Relaxed crystal structures

Ce2HfO5 (Pnma), relaxed in r2SCAN:
{"group": "Pnma", "cell": {"a": 11.031, "b": 3.893, "c": 11.836}, "sites": [["Ce", "4c", 0.114, 0.25, 0.2219], ["Ce", "4c", 0.1313, 0.25, 0.5631], ["Hf", "4c", 0.1744, 0.25, 0.8847], ["O", "4c", 0.498, 0.25, 0.1035], ["O", "4c", 0.231, 0.25, 0.0486], ["O", "4c", 0.257, 0.25, 0.7332], ["O", "4c", 0.5042, 0.25, 0.6556], ["O", "4c", 0.2657, 0.25, 0.3879]]}

Ac2HfSe5 (Pnma), relaxed in r2SCAN:
{"group": "Pnma", "cell": {"a": 12.238, "b": 8.798, "c": 7.913}, "sites": [["Ac", "8d", 0.1698, 1.0019, 0.0686], ["Hf", "4c", 0.0088, 0.25, 0.5709], ["Se", "8d", 0.4335, 0.0339, 0.1778], ["Se", "4c", 0.1913, 0.25, 0.3716], ["Se", "4c", 0.5075, 0.25, 0.5664], ["Se", "4c", 0.2954, 0.25, 0.8523]]}

Pr2HfS5 (Pnma), relaxed in r2SCAN:
{"group": "Pnma", "cell": {"a": 11.624, "b": 8.07, "c": 7.413}, "sites": [["Pr", "8d", 0.1745, 0.9996, 0.0426], ["Hf", "4c", 0.0075, 0.25, 0.5719], ["S", "8d", 0.4193, 0.0342, 0.1681], ["S", "4c", 0.1852, 0.25, 0.3502], ["S", "4c", 0.5053, 0.25, 0.5599], ["S", "4c", 0.295, 0.25, 0.8293]]}

Y2HfS5 (C2/m), relaxed in r2SCAN:
{"group": "C2/m", "cell": {"a": 13.597, "b": 3.819, "c": 9.866, "beta": 126.22}, "sites": [["Y", "4i", 0.5843, 0, 0.3934], ["Hf", "2a", 0, 0, 0], ["S", "2c", 0, 0, 0.5], ["S", "4i", 0.5937, 0, 0.9363], ["S", "4i", 0.1812, 0, 0.3098]]}

Y2HfS5 (C2/m), relaxed in HSE06:
{"group": "C2/m", "cell": {"a": 13.727, "b": 3.815, "c": 9.829, "beta": 126.13}, "sites": [["Y", "4i", 0.5859, 0, 0.3961], ["Hf", "2a", 0, 0, 0], ["S", "2c", 0, 0, 0.5], ["S", "4i", 0.591, 0, 0.9334], ["S", "4i", 0.1803, 0, 0.3106]]}

Ce2HfO5 (C2/c), relaxed in r2SCAN:
{"group": "C2/c", "cell": {"a": 11.619, "b": 5.554, "c": 7.818, "beta": 110.36}, "sites": [["Ce", "8f", 0.1712, 0.4767, 0.3332], ["Hf", "4a", 0, 0, 0], ["O", "4e", 0, 0.1406, 0.25], ["O", "8f", 0.1392, 0.2471, 0.0358], ["O", "8f", 0.1485, 0.7573, 0.1046]]}

Y2HfS5 (Pbam), relaxed in r2SCAN:
{"group": "Pbam", "cell": {"a": 11.265, "b": 7.867, "c": 3.776}, "sites": [["Y", "4h", 0.3229, 0.0217, 0.5], ["Hf", "2a", 0, 0, 0], ["S", "2c", 0, 0.5, 0], ["S", "4h", 0.0933, 0.1672, 0.5], ["S", "4g", 0.3077, 0.3252, 0]]}

Y2HfS5 (C2/c), relaxed in r2SCAN:
{"group": "C2/c", "cell": {"a": 13.664, "b": 6.573, "c": 9.508, "beta": 111.75}, "sites": [["Y", "8f", 0.126, 0.5026, 0.2175], ["Hf", "4a", 0, 0, 0], ["S", "4e", 0, 0.1766, 0.25], ["S", "8f", 0.0779, 0.3234, -0.0557], ["S", "8f", 0.181, 0.8589, 0.1384]]}
